Relaxed surfaces of Co3TlO6 (Cmcm)

Miller indices refer to the conventional cell with roughly a = 8.5 Å, b = 4.9 Å, c = 12.6 Å. A slab's termination, or an adsorbate's site, needn't be the most stable one. Unless it was free, the lattice is the bulk crystal's, which may come from another functional.

A (001) slab (12 Co, 24 O and 4 Tl atoms), relaxed in RPBE:
40
Lattice="4.9474 0 0 0.0004 8.5688 0 0 0 27.7484" pbc="T T F"
Tl 0.775 7.157 7.522
O 4.134 1.419 9.586
O 1.663 2.857 9.572
O 4.133 4.292 9.59
O 1.636 5.734 9.559
O 4.131 7.139 9.575
O 1.636 8.546 9.558
Co 4.944 0.011 10.548
Co 2.482 1.434 10.495
Co 0.017 2.854 10.49
Co 2.478 4.281 10.498
Co 0 5.701 10.551
Co 2.465 7.138 10.553
O 3.303 2.85 11.447
O 3.298 0.011 11.476
O 0.826 1.432 11.474
O 0.837 4.283 11.476
O 3.288 5.708 11.478
O 0.833 7.133 11.497
Tl 4.127 1.423 13.863
Tl 1.654 5.707 13.886
O 0.814 1.424 16.27
O 3.306 2.849 16.252
O 0.824 4.295 16.273
O 3.299 5.717 16.275
O 0.829 7.135 16.301
O 3.311 8.568 16.272
Co 2.473 1.416 17.198
Co 4.938 2.853 17.196
Co 2.471 4.295 17.2
Co 0.008 5.719 17.254
Co 2.491 7.139 17.258
Co 0.005 8.565 17.25
O 1.66 0.007 18.159
O 4.109 1.45 18.19
O 1.657 2.855 18.173
O 4.11 4.261 18.19
O 1.661 5.704 18.163
O 4.137 7.141 18.176
Tl 3.248 2.873 20.227

A (001) slab with O added as an adsorbate (24 Co, 49 O and 8 Tl atoms), relaxed in RPBE with the first 54 atoms held:
81
Lattice="-4.9469 8.5688 0 -4.9478 -8.5688 0 0 0 27.7484" pbc="T T F"
Tl -4.173 -1.412 6.272
Tl -4.173 7.157 6.272
O -5.761 -7.149 8.336
O -5.762 -4.277 8.34
O -3.312 -2.835 8.309
O -5.764 -1.43 8.325
O -8.259 -0.023 8.308
O -3.311 -0.023 8.308
O -5.761 1.419 8.336
O -8.231 2.857 8.322
O -3.284 2.857 8.322
O -5.761 4.292 8.34
O -3.311 5.734 8.309
O -5.763 7.139 8.325
Co -4.931 -5.715 9.24
Co -7.417 -4.288 9.248
Co -7.413 1.434 9.245
Co -2.466 1.434 9.245
Co -4.93 2.854 9.24
Co -7.416 4.281 9.248
Co -4.951 -8.558 9.298
Co -4.948 -2.868 9.301
Co -7.43 -1.431 9.303
Co -2.483 -1.431 9.303
Co -4.95 0.011 9.298
Co -4.947 5.701 9.301
O -4.122 -7.136 10.224
O -4.111 -4.286 10.226
O -6.607 -2.861 10.228
O -1.66 -2.861 10.228
O -9.062 -1.436 10.247
O -4.115 -1.436 10.247
O -6.597 0.011 10.226
O -1.65 0.011 10.226
O -4.122 1.432 10.224
O -6.592 2.85 10.197
O -1.645 2.85 10.197
O -4.111 4.283 10.226
Tl -5.768 -7.146 12.613
Tl -8.242 -2.862 12.636
Tl -3.294 -2.862 12.636
Tl -5.768 1.423 12.613
O -4.134 -7.145 15.02
O -6.589 -5.72 15.002
O -4.124 -4.274 15.023
O -6.596 -2.852 15.025
O -1.648 -2.852 15.025
O -6.585 -0.001 15.022
O -1.637 -0.001 15.022
O -4.133 1.424 15.02
O -6.588 2.849 15.002
O -4.123 4.295 15.023
O -4.119 -1.434 15.051
O -4.118 7.135 15.051
Co -4.95 -5.715 15.941
Co -4.988 2.854 15.931
Co -7.405 -4.252 15.955
Co -2.486 -4.279 15.974
Co -4.937 -2.847 16.006
Co -7.402 -1.421 16.011
Co -2.454 -1.439 16.012
Co -9.887 -0.007 16.002
Co -4.946 -0.001 15.998
Co -7.43 1.421 15.97
Co -2.454 1.395 15.951
Co -4.942 5.716 16.002
O -3.308 -5.714 16.905
O -5.777 -4.296 16.939
O -8.229 -2.858 16.898
O -3.292 -2.863 16.916
O -5.755 -1.423 16.929
O -8.239 0.006 16.912
O -3.282 0.001 16.893
O -0.829 1.438 16.939
O -5.785 1.451 16.936
O -5.784 4.26 16.936
O -5.754 7.136 16.93
O -3.31 2.856 16.956
O -3.321 2.856 18.379
Tl -5.835 -5.701 19.189
Tl -5.776 2.871 19.189

A (001) slab with O added as an adsorbate (24 Co, 49 O and 8 Tl atoms), relaxed in RPBE with the first 54 atoms held:
81
Lattice="-4.9469 8.5688 0 -4.9478 -8.5688 0 0 0 27.7484" pbc="T T F"
Tl -4.173 -1.412 6.272
Tl -4.173 7.157 6.272
O -5.761 -7.149 8.336
O -5.762 -4.277 8.34
O -3.312 -2.835 8.309
O -5.764 -1.43 8.325
O -8.259 -0.023 8.308
O -3.311 -0.023 8.308
O -5.761 1.419 8.336
O -8.231 2.857 8.322
O -3.284 2.857 8.322
O -5.761 4.292 8.34
O -3.311 5.734 8.309
O -5.763 7.139 8.325
Co -4.931 -5.715 9.24
Co -7.417 -4.288 9.248
Co -7.413 1.434 9.245
Co -2.466 1.434 9.245
Co -4.93 2.854 9.24
Co -7.416 4.281 9.248
Co -4.951 -8.558 9.298
Co -4.948 -2.868 9.301
Co -7.43 -1.431 9.303
Co -2.483 -1.431 9.303
Co -4.95 0.011 9.298
Co -4.947 5.701 9.301
O -4.122 -7.136 10.224
O -4.111 -4.286 10.226
O -6.607 -2.861 10.228
O -1.66 -2.861 10.228
O -9.062 -1.436 10.247
O -4.115 -1.436 10.247
O -6.597 0.011 10.226
O -1.65 0.011 10.226
O -4.122 1.432 10.224
O -6.592 2.85 10.197
O -1.645 2.85 10.197
O -4.111 4.283 10.226
Tl -5.768 -7.146 12.613
Tl -8.242 -2.862 12.636
Tl -3.294 -2.862 12.636
Tl -5.768 1.423 12.613
O -4.134 -7.145 15.02
O -6.589 -5.72 15.002
O -4.124 -4.274 15.023
O -6.596 -2.852 15.025
O -1.648 -2.852 15.025
O -6.585 -0.001 15.022
O -1.637 -0.001 15.022
O -4.133 1.424 15.02
O -6.588 2.849 15.002
O -4.123 4.295 15.023
O -4.119 -1.434 15.051
O -4.118 7.135 15.051
Co -2.494 -4.285 15.883
Co -4.943 -8.554 16.007
Co -4.961 -5.719 15.965
Co -4.953 -2.853 15.987
Co -7.406 -1.429 16.01
Co -2.458 -1.425 15.993
Co -4.944 -0.01 16.008
Co -7.406 1.42 15.973
Co -2.462 1.426 15.99
Co -4.941 2.815 15.973
Co -2.487 4.285 15.982
Co -4.935 5.75 15.994
O -5.77 -7.126 16.918
O -5.779 -4.292 16.936
O -3.275 -2.882 16.938
O -5.764 -1.438 16.932
O -8.231 0.012 16.898
O -3.284 -0.001 16.898
O -5.767 1.425 16.921
O -3.304 2.849 16.897
O -8.228 2.87 16.918
O -3.3 5.713 16.917
O -5.761 7.149 16.934
O -5.811 4.275 16.984
Tl -7.014 4.237 18.772
Tl -5.716 -4.451 19.678
O -3.358 -4.368 20.262

A (001) slab (24 Co, 48 O and 8 Tl atoms), relaxed in RPBE with the first 54 atoms held:
80
Lattice="-4.9469 8.5688 0 -4.9478 -8.5688 0 0 0 27.7484" pbc="T T F"
Tl -4.173 -1.412 6.272
Tl -4.173 7.157 6.272
O -5.761 -7.149 8.336
O -5.762 -4.277 8.34
O -3.312 -2.835 8.309
O -5.764 -1.43 8.325
O -8.259 -0.023 8.308
O -3.311 -0.023 8.308
O -5.761 1.419 8.336
O -8.231 2.857 8.322
O -3.284 2.857 8.322
O -5.761 4.292 8.34
O -3.311 5.734 8.309
O -5.763 7.139 8.325
Co -4.931 -5.715 9.24
Co -7.417 -4.288 9.248
Co -7.413 1.434 9.245
Co -2.466 1.434 9.245
Co -4.93 2.854 9.24
Co -7.416 4.281 9.248
Co -4.951 -8.558 9.298
Co -4.948 -2.868 9.301
Co -7.43 -1.431 9.303
Co -2.483 -1.431 9.303
Co -4.95 0.011 9.298
Co -4.947 5.701 9.301
O -4.122 -7.136 10.224
O -4.111 -4.286 10.226
O -6.607 -2.861 10.228
O -1.66 -2.861 10.228
O -9.062 -1.436 10.247
O -4.115 -1.436 10.247
O -6.597 0.011 10.226
O -1.65 0.011 10.226
O -4.122 1.432 10.224
O -6.592 2.85 10.197
O -1.645 2.85 10.197
O -4.111 4.283 10.226
Tl -5.768 -7.146 12.613
Tl -8.242 -2.862 12.636
Tl -3.294 -2.862 12.636
Tl -5.768 1.423 12.613
O -4.134 -7.145 15.02
O -6.589 -5.72 15.002
O -4.124 -4.274 15.023
O -6.596 -2.852 15.025
O -1.648 -2.852 15.025
O -6.585 -0.001 15.022
O -1.637 -0.001 15.022
O -4.133 1.424 15.02
O -6.588 2.849 15.002
O -4.123 4.295 15.023
O -4.119 -1.434 15.051
O -4.118 7.135 15.051
Co -4.956 -5.715 15.946
Co -7.422 1.417 15.949
Co -2.474 1.416 15.948
Co -4.956 2.853 15.944
Co -7.424 -4.274 15.951
Co -2.478 -4.275 15.952
Co -4.94 -2.85 16.003
Co -7.404 -1.43 16.009
Co -2.457 -1.431 16.009
Co -9.89 -0.004 16
Co -4.943 -0.004 16
Co -4.939 5.719 16.003
O -5.785 -4.308 16.939
O -8.235 -2.865 16.913
O -3.288 -2.865 16.913
O -5.757 -1.428 16.928
O -8.236 0.007 16.909
O -3.289 0.007 16.908
O -5.785 1.45 16.939
O -0.837 1.45 16.939
O -8.238 2.854 16.924
O -3.29 2.854 16.925
O -5.784 4.261 16.939
O -5.757 7.141 16.928
Tl -6.623 2.869 18.976
Tl -1.704 2.871 18.974

A (001) slab with Cl added as an adsorbate (1 Cl, 24 Co, 48 O and 8 Tl atoms), relaxed in RPBE with the first 54 atoms held:
81
Lattice="-4.9469 8.5688 0 -4.9478 -8.5688 0 0 0 27.7484" pbc="T T F"
Tl -4.173 -1.412 6.272
Tl -4.173 7.157 6.272
O -5.761 -7.149 8.336
O -5.762 -4.277 8.34
O -3.312 -2.835 8.309
O -5.764 -1.43 8.325
O -8.259 -0.023 8.308
O -3.311 -0.023 8.308
O -5.761 1.419 8.336
O -8.231 2.857 8.322
O -3.284 2.857 8.322
O -5.761 4.292 8.34
O -3.311 5.734 8.309
O -5.763 7.139 8.325
Co -4.931 -5.715 9.24
Co -7.417 -4.288 9.248
Co -7.413 1.434 9.245
Co -2.466 1.434 9.245
Co -4.93 2.854 9.24
Co -7.416 4.281 9.248
Co -4.951 -8.558 9.298
Co -4.948 -2.868 9.301
Co -7.43 -1.431 9.303
Co -2.483 -1.431 9.303
Co -4.95 0.011 9.298
Co -4.947 5.701 9.301
O -4.122 -7.136 10.224
O -4.111 -4.286 10.226
O -6.607 -2.861 10.228
O -1.66 -2.861 10.228
O -9.062 -1.436 10.247
O -4.115 -1.436 10.247
O -6.597 0.011 10.226
O -1.65 0.011 10.226
O -4.122 1.432 10.224
O -6.592 2.85 10.197
O -1.645 2.85 10.197
O -4.111 4.283 10.226
Tl -5.768 -7.146 12.613
Tl -8.242 -2.862 12.636
Tl -3.294 -2.862 12.636
Tl -5.768 1.423 12.613
O -4.134 -7.145 15.02
O -6.589 -5.72 15.002
O -4.124 -4.274 15.023
O -6.596 -2.852 15.025
O -1.648 -2.852 15.025
O -6.585 -0.001 15.022
O -1.637 -0.001 15.022
O -4.133 1.424 15.02
O -6.588 2.849 15.002
O -4.123 4.295 15.023
O -4.119 -1.434 15.051
O -4.118 7.135 15.051
Co -4.948 -8.566 16.004
Co -4.955 -5.721 15.976
Co -4.944 -2.857 15.982
Co -7.412 -1.431 15.995
Co -2.465 -1.428 16.007
Co -4.943 0.002 16
Co -7.414 1.424 15.968
Co -2.469 1.428 15.987
Co -4.952 2.855 15.975
Co -7.417 4.285 15.965
Co -2.475 4.284 15.972
Co -4.948 5.715 16.003
O -5.772 -7.134 16.902
O -5.78 -4.283 16.933
O -8.237 -2.863 16.913
O -3.295 -2.866 16.903
O -5.766 -1.439 16.941
O -8.235 0.005 16.905
O -3.293 0.007 16.904
O -5.776 1.435 16.91
O -8.234 2.853 16.918
O -3.301 2.859 16.889
O -5.782 4.273 16.925
O -5.766 7.142 16.92
Tl -6.255 -3.134 19.421
Tl -6.975 2.978 19.395
Cl -4.096 -4.292 20.85

A (001) slab with Cl added as an adsorbate (1 Cl, 24 Co, 48 O and 8 Tl atoms), relaxed in RPBE with the first 54 atoms held:
81
Lattice="-4.9469 8.5688 0 -4.9478 -8.5688 0 0 0 27.7484" pbc="T T F"
Tl -4.173 -1.412 6.272
Tl -4.173 7.157 6.272
O -5.761 -7.149 8.336
O -5.762 -4.277 8.34
O -3.312 -2.835 8.309
O -5.764 -1.43 8.325
O -8.259 -0.023 8.308
O -3.311 -0.023 8.308
O -5.761 1.419 8.336
O -8.231 2.857 8.322
O -3.284 2.857 8.322
O -5.761 4.292 8.34
O -3.311 5.734 8.309
O -5.763 7.139 8.325
Co -4.931 -5.715 9.24
Co -7.417 -4.288 9.248
Co -7.413 1.434 9.245
Co -2.466 1.434 9.245
Co -4.93 2.854 9.24
Co -7.416 4.281 9.248
Co -4.951 -8.558 9.298
Co -4.948 -2.868 9.301
Co -7.43 -1.431 9.303
Co -2.483 -1.431 9.303
Co -4.95 0.011 9.298
Co -4.947 5.701 9.301
O -4.122 -7.136 10.224
O -4.111 -4.286 10.226
O -6.607 -2.861 10.228
O -1.66 -2.861 10.228
O -9.062 -1.436 10.247
O -4.115 -1.436 10.247
O -6.597 0.011 10.226
O -1.65 0.011 10.226
O -4.122 1.432 10.224
O -6.592 2.85 10.197
O -1.645 2.85 10.197
O -4.111 4.283 10.226
Tl -5.768 -7.146 12.613
Tl -8.242 -2.862 12.636
Tl -3.294 -2.862 12.636
Tl -5.768 1.423 12.613
O -4.134 -7.145 15.02
O -6.589 -5.72 15.002
O -4.124 -4.274 15.023
O -6.596 -2.852 15.025
O -1.648 -2.852 15.025
O -6.585 -0.001 15.022
O -1.637 -0.001 15.022
O -4.133 1.424 15.02
O -6.588 2.849 15.002
O -4.123 4.295 15.023
O -4.119 -1.434 15.051
O -4.118 7.135 15.051
Co -4.955 -5.709 15.97
Co -7.421 -4.283 15.983
Co -4.946 -2.855 16
Co -7.412 -1.432 16.01
Co -2.461 -1.431 16
Co -9.893 0.001 15.997
Co -4.949 0.001 16.002
Co -7.416 1.424 15.98
Co -2.472 1.427 15.952
Co -4.954 2.849 15.98
Co -7.416 4.287 15.955
Co -4.943 5.711 16.006
O -3.297 -5.703 16.917
O -5.773 -4.292 16.903
O -8.24 -2.865 16.908
O -3.288 -2.87 16.928
O -5.766 -1.429 16.919
O -8.24 0.005 16.9
O -3.286 0.01 16.91
O -5.776 1.432 16.908
O -0.837 1.438 16.93
O -3.294 2.848 16.909
O -5.78 4.273 16.909
O -5.765 7.143 16.922
Tl -2.802 -4.584 19.428
Tl -2.126 1.612 19.422
Cl -4.989 -5.682 20.868

A (001) slab with O added as an adsorbate (24 Co, 49 O and 8 Tl atoms), relaxed in RPBE with the first 54 atoms held:
81
Lattice="-4.9469 8.5688 0 -4.9478 -8.5688 0 0 0 27.7484" pbc="T T F"
Tl -4.173 -1.412 6.272
Tl -4.173 7.157 6.272
O -5.761 -7.149 8.336
O -5.762 -4.277 8.34
O -3.312 -2.835 8.309
O -5.764 -1.43 8.325
O -8.259 -0.023 8.308
O -3.311 -0.023 8.308
O -5.761 1.419 8.336
O -8.231 2.857 8.322
O -3.284 2.857 8.322
O -5.761 4.292 8.34
O -3.311 5.734 8.309
O -5.763 7.139 8.325
Co -4.931 -5.715 9.24
Co -7.417 -4.288 9.248
Co -7.413 1.434 9.245
Co -2.466 1.434 9.245
Co -4.93 2.854 9.24
Co -7.416 4.281 9.248
Co -4.951 -8.558 9.298
Co -4.948 -2.868 9.301
Co -7.43 -1.431 9.303
Co -2.483 -1.431 9.303
Co -4.95 0.011 9.298
Co -4.947 5.701 9.301
O -4.122 -7.136 10.224
O -4.111 -4.286 10.226
O -6.607 -2.861 10.228
O -1.66 -2.861 10.228
O -9.062 -1.436 10.247
O -4.115 -1.436 10.247
O -6.597 0.011 10.226
O -1.65 0.011 10.226
O -4.122 1.432 10.224
O -6.592 2.85 10.197
O -1.645 2.85 10.197
O -4.111 4.283 10.226
Tl -5.768 -7.146 12.613
Tl -8.242 -2.862 12.636
Tl -3.294 -2.862 12.636
Tl -5.768 1.423 12.613
O -4.134 -7.145 15.02
O -6.589 -5.72 15.002
O -4.124 -4.274 15.023
O -6.596 -2.852 15.025
O -1.648 -2.852 15.025
O -6.585 -0.001 15.022
O -1.637 -0.001 15.022
O -4.133 1.424 15.02
O -6.588 2.849 15.002
O -4.123 4.295 15.023
O -4.119 -1.434 15.051
O -4.118 7.135 15.051
Co -4.937 -5.688 15.928
Co -2.5 1.429 15.927
Co -7.422 -4.278 15.98
Co -4.937 -2.841 15.992
Co -7.408 -1.441 16.013
Co -2.457 -1.435 15.997
Co -9.876 -0.03 15.992
Co -4.96 -0.001 15.984
Co -7.417 1.417 15.978
Co -4.969 2.855 15.972
Co -7.409 4.293 15.97
Co -4.938 5.701 16.012
O -3.309 -5.702 16.922
O -5.749 -4.287 16.927
O -8.234 -2.872 16.917
O -3.288 -2.864 16.921
O -5.762 -1.426 16.928
O -8.238 -0.008 16.902
O -3.298 0.022 16.938
O -5.775 1.428 16.917
O -3.313 2.837 16.915
O -5.777 4.274 16.911
O -5.757 7.131 16.917
O -5.786 -7.113 16.981
O -5.837 -7.015 18.389
Tl -4.359 -4.962 19.157
Tl -3.393 1.334 19.161

A (001) slab with O added as an adsorbate (24 Co, 49 O and 8 Tl atoms), relaxed in RPBE with the first 54 atoms held:
81
Lattice="-4.9469 8.5688 0 -4.9478 -8.5688 0 0 0 27.7484" pbc="T T F"
Tl -4.173 -1.412 6.272
Tl -4.173 7.157 6.272
O -5.761 -7.149 8.336
O -5.762 -4.277 8.34
O -3.312 -2.835 8.309
O -5.764 -1.43 8.325
O -8.259 -0.023 8.308
O -3.311 -0.023 8.308
O -5.761 1.419 8.336
O -8.231 2.857 8.322
O -3.284 2.857 8.322
O -5.761 4.292 8.34
O -3.311 5.734 8.309
O -5.763 7.139 8.325
Co -4.931 -5.715 9.24
Co -7.417 -4.288 9.248
Co -7.413 1.434 9.245
Co -2.466 1.434 9.245
Co -4.93 2.854 9.24
Co -7.416 4.281 9.248
Co -4.951 -8.558 9.298
Co -4.948 -2.868 9.301
Co -7.43 -1.431 9.303
Co -2.483 -1.431 9.303
Co -4.95 0.011 9.298
Co -4.947 5.701 9.301
O -4.122 -7.136 10.224
O -4.111 -4.286 10.226
O -6.607 -2.861 10.228
O -1.66 -2.861 10.228
O -9.062 -1.436 10.247
O -4.115 -1.436 10.247
O -6.597 0.011 10.226
O -1.65 0.011 10.226
O -4.122 1.432 10.224
O -6.592 2.85 10.197
O -1.645 2.85 10.197
O -4.111 4.283 10.226
Tl -5.768 -7.146 12.613
Tl -8.242 -2.862 12.636
Tl -3.294 -2.862 12.636
Tl -5.768 1.423 12.613
O -4.134 -7.145 15.02
O -6.589 -5.72 15.002
O -4.124 -4.274 15.023
O -6.596 -2.852 15.025
O -1.648 -2.852 15.025
O -6.585 -0.001 15.022
O -1.637 -0.001 15.022
O -4.133 1.424 15.02
O -6.588 2.849 15.002
O -4.123 4.295 15.023
O -4.119 -1.434 15.051
O -4.118 7.135 15.051
Co -4.952 -5.717 15.937
Co -4.973 -2.85 15.944
Co -7.398 4.264 15.925
Co -7.416 -1.435 16.012
Co -2.445 -1.395 15.997
Co -9.882 0.006 15.996
Co -4.943 -0.004 16.005
Co -7.409 1.41 15.984
Co -2.472 1.44 15.976
Co -4.954 2.848 15.991
Co -2.489 4.282 15.988
Co -4.952 5.712 16.008
O -5.766 -7.119 16.937
O -3.304 -5.691 16.922
O -5.75 -4.286 16.936
O -5.764 -1.443 16.93
O -0.818 -1.411 16.926
O -8.238 -0.001 16.912
O -3.281 0.016 16.911
O -5.773 1.421 16.899
O -3.303 2.853 16.9
O -5.787 4.273 16.912
O -3.302 5.701 16.904
O -3.328 -2.927 17.001
Tl -3.958 -4.034 18.757
Tl -0.974 1.492 19.71
O -4.621 -5.124 20.267

A (001) slab with O added as an adsorbate (24 Co, 49 O and 8 Tl atoms), relaxed in RPBE with the first 54 atoms held:
81
Lattice="-4.9469 8.5688 0 -4.9478 -8.5688 0 0 0 27.7484" pbc="T T F"
Tl -4.173 -1.412 6.272
Tl -4.173 7.157 6.272
O -5.761 -7.149 8.336
O -5.762 -4.277 8.34
O -3.312 -2.835 8.309
O -5.764 -1.43 8.325
O -8.259 -0.023 8.308
O -3.311 -0.023 8.308
O -5.761 1.419 8.336
O -8.231 2.857 8.322
O -3.284 2.857 8.322
O -5.761 4.292 8.34
O -3.311 5.734 8.309
O -5.763 7.139 8.325
Co -4.931 -5.715 9.24
Co -7.417 -4.288 9.248
Co -7.413 1.434 9.245
Co -2.466 1.434 9.245
Co -4.93 2.854 9.24
Co -7.416 4.281 9.248
Co -4.951 -8.558 9.298
Co -4.948 -2.868 9.301
Co -7.43 -1.431 9.303
Co -2.483 -1.431 9.303
Co -4.95 0.011 9.298
Co -4.947 5.701 9.301
O -4.122 -7.136 10.224
O -4.111 -4.286 10.226
O -6.607 -2.861 10.228
O -1.66 -2.861 10.228
O -9.062 -1.436 10.247
O -4.115 -1.436 10.247
O -6.597 0.011 10.226
O -1.65 0.011 10.226
O -4.122 1.432 10.224
O -6.592 2.85 10.197
O -1.645 2.85 10.197
O -4.111 4.283 10.226
Tl -5.768 -7.146 12.613
Tl -8.242 -2.862 12.636
Tl -3.294 -2.862 12.636
Tl -5.768 1.423 12.613
O -4.134 -7.145 15.02
O -6.589 -5.72 15.002
O -4.124 -4.274 15.023
O -6.596 -2.852 15.025
O -1.648 -2.852 15.025
O -6.585 -0.001 15.022
O -1.637 -0.001 15.022
O -4.133 1.424 15.02
O -6.588 2.849 15.002
O -4.123 4.295 15.023
O -4.119 -1.434 15.051
O -4.118 7.135 15.051
Co -2.47 1.432 15.938
Co -7.42 4.28 15.941
Co -4.948 -5.696 15.979
Co -7.414 -4.292 15.99
Co -4.957 -2.854 16.004
Co -7.417 -1.431 16.012
Co -2.495 -1.431 15.957
Co -9.871 0.034 15.975
Co -4.961 -0.001 16.002
Co -7.411 1.435 15.988
Co -4.947 2.834 15.98
Co -4.92 5.68 15.979
O -5.773 -7.132 16.936
O -3.293 -5.696 16.902
O -5.772 -4.285 16.91
O -3.283 -2.862 16.936
O -5.776 -1.428 16.925
O -8.242 0.018 16.902
O -3.284 0.005 16.933
O -5.772 1.427 16.911
O -3.292 2.837 16.902
O -5.772 4.273 16.936
O -3.295 5.694 16.907
O -0.828 -1.429 16.992
O -0.917 -1.429 18.408
Tl -2.007 0.826 19.175
Tl -6.915 4.874 19.18

A (001) slab (24 Co, 48 O and 8 Tl atoms), relaxed in RPBE with the first 54 atoms held:
80
Lattice="-4.9469 8.5688 0 -4.9478 -8.5688 0 0 0 27.7484" pbc="T T F"
Tl -4.173 -1.412 6.272
Tl -4.173 7.157 6.272
O -5.761 -7.149 8.336
O -5.762 -4.277 8.34
O -3.312 -2.835 8.309
O -5.764 -1.43 8.325
O -8.259 -0.023 8.308
O -3.311 -0.023 8.308
O -5.761 1.419 8.336
O -8.231 2.857 8.322
O -3.284 2.857 8.322
O -5.761 4.292 8.34
O -3.311 5.734 8.309
O -5.763 7.139 8.325
Co -4.931 -5.715 9.24
Co -7.417 -4.288 9.248
Co -7.413 1.434 9.245
Co -2.466 1.434 9.245
Co -4.93 2.854 9.24
Co -7.416 4.281 9.248
Co -4.951 -8.558 9.298
Co -4.948 -2.868 9.301
Co -7.43 -1.431 9.303
Co -2.483 -1.431 9.303
Co -4.95 0.011 9.298
Co -4.947 5.701 9.301
O -4.122 -7.136 10.224
O -4.111 -4.286 10.226
O -6.607 -2.861 10.228
O -1.66 -2.861 10.228
O -9.062 -1.436 10.247
O -4.115 -1.436 10.247
O -6.597 0.011 10.226
O -1.65 0.011 10.226
O -4.122 1.432 10.224
O -6.592 2.85 10.197
O -1.645 2.85 10.197
O -4.111 4.283 10.226
Tl -5.768 -7.146 12.613
Tl -8.242 -2.862 12.636
Tl -3.294 -2.862 12.636
Tl -5.768 1.423 12.613
O -4.134 -7.145 15.02
O -6.589 -5.72 15.002
O -4.124 -4.274 15.023
O -6.596 -2.852 15.025
O -1.648 -2.852 15.025
O -6.585 -0.001 15.022
O -1.637 -0.001 15.022
O -4.133 1.424 15.02
O -6.588 2.849 15.002
O -4.123 4.295 15.023
O -4.119 -1.434 15.051
O -4.118 7.135 15.051
Co -2.469 1.427 15.913
Co -7.419 4.284 15.916
Co -4.958 -5.706 15.968
Co -7.42 -4.277 15.982
Co -4.949 -2.852 15.997
Co -7.414 -1.43 16.013
Co -2.454 -1.431 15.988
Co -9.888 0.003 15.997
Co -4.954 -0.003 15.994
Co -7.417 1.419 15.978
Co -4.957 2.844 15.968
Co -4.937 5.712 16.001
O -3.294 -5.698 16.927
O -5.775 -4.286 16.908
O -8.24 -2.862 16.915
O -3.28 -2.874 16.945
O -5.768 -1.428 16.925
O -8.24 0.005 16.911
O -3.282 0.016 16.942
O -5.775 1.428 16.91
O -0.842 1.44 16.939
O -3.295 2.838 16.927
O -5.788 4.271 16.939
O -5.762 7.141 16.922
Tl -2.496 1.425 18.995
Tl -7.421 4.264 18.996
